Relaxed point defects in ScMg3 (Fm-3m)

Each is one defect in a periodic cell, named by the atoms that it adds and removes. Nearby atoms may have rearranged, and its site needn't be the most stable one. Unless it was free, the lattice is the bulk crystal's, which may come from another functional.

One Sc vacancy (Mg36Sc11), relaxed in r2SCAN:
47
Lattice="0 7.1079 -7.1079 0 -7.1079 -7.1079 -10.6618 0 10.6618" pbc="T T T"
Mg -1.793 -1.763 -8.877
Mg -1.793 1.763 -8.877
Mg 0 -3.447 -7.108
Sc -7.119 0 -7.071
Mg -3.568 0 -7.114
Sc 0 0 -7.108
Mg 0 3.447 -7.108
Mg -1.654 -5.44 -5.433
Mg -1.654 5.44 -5.433
Mg -5.293 -1.797 -5.333
Mg -1.794 -1.767 -5.344
Mg -5.293 1.797 -5.333
Mg -1.794 1.767 -5.344
Mg -0.004 0 -3.661
Mg -3.502 -3.559 -3.554
Sc 0 -3.554 -3.554
Sc -7.14 -3.516 -3.554
Mg -7 0 -3.562
Sc -7.14 3.516 -3.554
Mg -3.502 3.559 -3.554
Sc 0 3.554 -3.554
Sc -3.523 0 -3.517
Mg -9.007 -1.672 -1.884
Mg -9.007 1.672 -1.884
Mg -5.331 -5.312 -1.777
Mg -5.331 -1.796 -1.777
Mg -5.331 1.796 -1.777
Mg -5.331 5.312 -1.777
Mg -1.655 -1.672 -1.67
Mg -1.655 1.672 -1.67
Mg -7.16 -3.559 0
Sc -3.522 -3.516 0
Sc -7.139 0 -0.037
Mg -3.662 0 0.008
Sc -3.522 3.516 0
Mg -7.16 3.559 0
Mg -10.658 0 0.107
Mg -8.868 -1.767 1.79
Mg -5.369 -1.797 1.779
Mg -8.868 1.767 1.79
Mg -5.369 1.797 1.779
Mg -9.008 -5.44 1.879
Mg -9.008 5.44 1.879
Sc -3.543 0 3.517
Mg -7.094 0 3.56
Mg -8.869 -1.763 5.323
Mg -8.869 1.763 5.323

One Mg vacancy (Mg35Sc12), relaxed in r2SCAN:
47
Lattice="0 7.1079 -7.1079 0 -7.1079 -7.1079 -10.6618 0 10.6618" pbc="T T T"
Mg -0.133 -0.033 -10.63
Mg -1.807 -1.828 -8.861
Mg -1.82 1.78 -8.859
Mg -3.522 -0.019 -7.085
Mg -1.717 -5.328 -5.321
Mg -5.306 -1.769 -5.334
Mg -1.773 -1.814 -5.32
Mg -5.298 1.741 -5.342
Mg -1.779 1.783 -5.322
Mg -1.783 5.275 -5.319
Mg -7.084 -0.028 -3.676
Mg -3.609 -3.577 -3.553
Sc -7.075 -3.585 -3.537
Sc -10.629 -0.017 -3.499
Sc -3.554 -0.027 -3.505
Sc -7.098 3.541 -3.542
Mg -3.605 3.528 -3.543
Mg -1.724 -1.814 -1.767
Mg -1.742 1.785 -1.771
Mg -5.305 -5.375 -1.743
Mg -8.774 -1.692 -1.679
Mg -5.444 1.672 -1.686
Mg -5.287 5.338 -1.749
Mg -5.477 -1.65 -1.637
Sc -8.723 1.62 -1.622
Mg -7.106 -3.688 0.013
Sc -10.619 -3.551 0.01
Sc -3.598 -3.521 -0.005
Mg -3.433 -0.011 0.01
Sc -10.628 3.495 0.012
Sc -3.584 3.487 0.033
Mg -7.079 3.671 0.024
Sc -7.112 7.094 0.003
Mg -5.496 1.61 1.639
Mg -8.74 -1.654 1.653
Mg -5.446 -1.69 1.683
Mg -8.778 1.67 1.688
Mg -8.887 -5.365 1.822
Mg -8.894 5.321 1.78
Sc -10.639 -0.018 3.546
Sc -3.579 -0.005 3.511
Mg -10.584 -3.579 3.575
Mg -10.602 3.524 3.57
Mg -7.107 -0.026 3.686
Mg -8.891 1.757 5.338
Mg -8.891 -1.829 5.358
Mg -10.656 -0.01 7.108
